Relaxed structures: InP/Zn0.1875Mg0.8125Se on InP(110)

Each layer is strained to the substrate's lattice, and an alloy is one quasirandom cell.

A superlattice of the two layers (In32Mg26P32Se32Zn6), relaxed in r2SCAN:
128
Lattice="8.3226 0 0 0 11.77 0 0 0 33.2628" pbc="T T T"
P 2.08 4.399 1.015
P 6.243 4.399 1.015
P 2.081 10.284 1.014
P 6.242 10.284 1.014
In 0 5.824 1.164
In 4.161 5.823 1.16
In 0 11.709 1.159
In 4.161 11.707 1.171
P 0 1.516 3.149
In 2.08 2.992 3.128
In 6.242 2.992 3.128
P 4.161 7.401 3.149
In 2.08 8.876 3.127
In 6.242 8.876 3.127
P 4.161 1.518 3.153
P 0 7.401 3.15
In 0 0.035 5.231
In 4.161 0.035 5.23
P 2.08 4.447 5.225
P 6.242 4.447 5.225
In 0 5.921 5.23
In 4.161 5.921 5.231
P 2.081 10.33 5.225
P 6.242 10.33 5.225
P 0 1.503 7.316
P 4.161 1.506 7.31
In 2.08 2.977 7.306
In 6.242 2.977 7.306
P 0 7.388 7.314
P 4.161 7.387 7.317
In 2.081 8.86 7.307
In 6.242 8.86 7.307
In 0 0.032 9.402
In 4.161 0.031 9.388
P 2.08 4.444 9.39
P 6.243 4.444 9.39
In 0 5.918 9.398
In 4.161 5.917 9.403
P 2.081 10.33 9.39
P 6.242 10.33 9.39
P 0 1.491 11.496
P 4.161 1.493 11.474
In 2.081 2.967 11.466
In 6.242 2.967 11.466
P 0 7.391 11.481
P 4.161 7.384 11.492
In 2.082 8.862 11.471
In 6.24 8.862 11.471
P 2.077 4.453 13.537
P 6.246 4.453 13.537
In 0 0.036 13.601
In 4.161 0.047 13.577
In 0 5.924 13.569
In 4.161 5.923 13.59
P 2.083 10.329 13.559
P 6.24 10.329 13.559
In 2.077 2.909 15.546
In 6.246 2.91 15.546
In 2.071 8.759 15.554
In 6.252 8.759 15.554
P 0 1.457 15.72
P 4.161 1.491 15.665
P 0 7.311 15.702
P 4.161 7.33 15.719
Zn 0 0.073 17.607
Zn 0 5.943 17.597
Zn 4.161 5.951 17.608
Mg 4.161 0.015 17.667
Se 2.082 4.53 17.683
Se 6.241 4.53 17.683
Se 2.011 10.356 17.699
Se 6.312 10.356 17.699
Se 0 1.417 19.694
Mg 2.07 2.932 19.71
Mg 6.253 2.932 19.71
Se 0 7.269 19.693
Se 4.161 7.298 19.693
Mg 2.064 8.77 19.718
Mg 6.259 8.77 19.718
Se 4.161 1.467 19.759
Se 2.076 4.375 21.814
Se 6.246 4.375 21.814
Mg 0 5.844 21.818
Mg 4.161 5.851 21.818
Se 2.081 10.238 21.817
Se 6.241 10.238 21.817
Mg 0 11.731 21.817
Mg 4.161 11.735 21.829
Se 0 1.42 23.944
Se 4.161 1.468 23.902
Mg 2.071 2.937 23.923
Mg 6.251 2.937 23.923
Se 0 7.281 23.941
Se 4.161 7.304 23.945
Mg 2.067 8.785 23.927
Mg 6.256 8.785 23.927
Se 2.082 4.499 25.962
Se 6.241 4.499 25.962
Zn 0 5.868 25.958
Zn 4.161 5.875 25.955
Se 2.024 10.335 25.962
Se 6.299 10.335 25.962
Zn 0 11.758 25.954
Mg 4.161 11.759 25.972
Se 0 1.422 27.965
Se 4.161 1.468 28.048
Mg 2.072 2.937 28.001
Mg 6.251 2.937 28.001
Se 0 7.273 27.983
Se 4.161 7.3 27.969
Mg 2.066 8.778 27.99
Mg 6.256 8.778 27.99
Se 2.078 4.362 30.117
Se 6.244 4.362 30.117
Mg 0 5.833 30.101
Mg 4.161 5.835 30.083
Se 2.081 10.234 30.095
Se 6.242 10.234 30.095
Mg 0 11.716 30.072
Mg 4.161 11.717 30.108
Se 0 1.427 32.181
Se 4.161 1.431 32.205
Mg 2.08 2.94 32.246
Mg 6.243 2.94 32.246
Se 0 7.325 32.196
Se 4.161 7.32 32.187
Mg 2.081 8.832 32.241
Mg 6.241 8.832 32.241
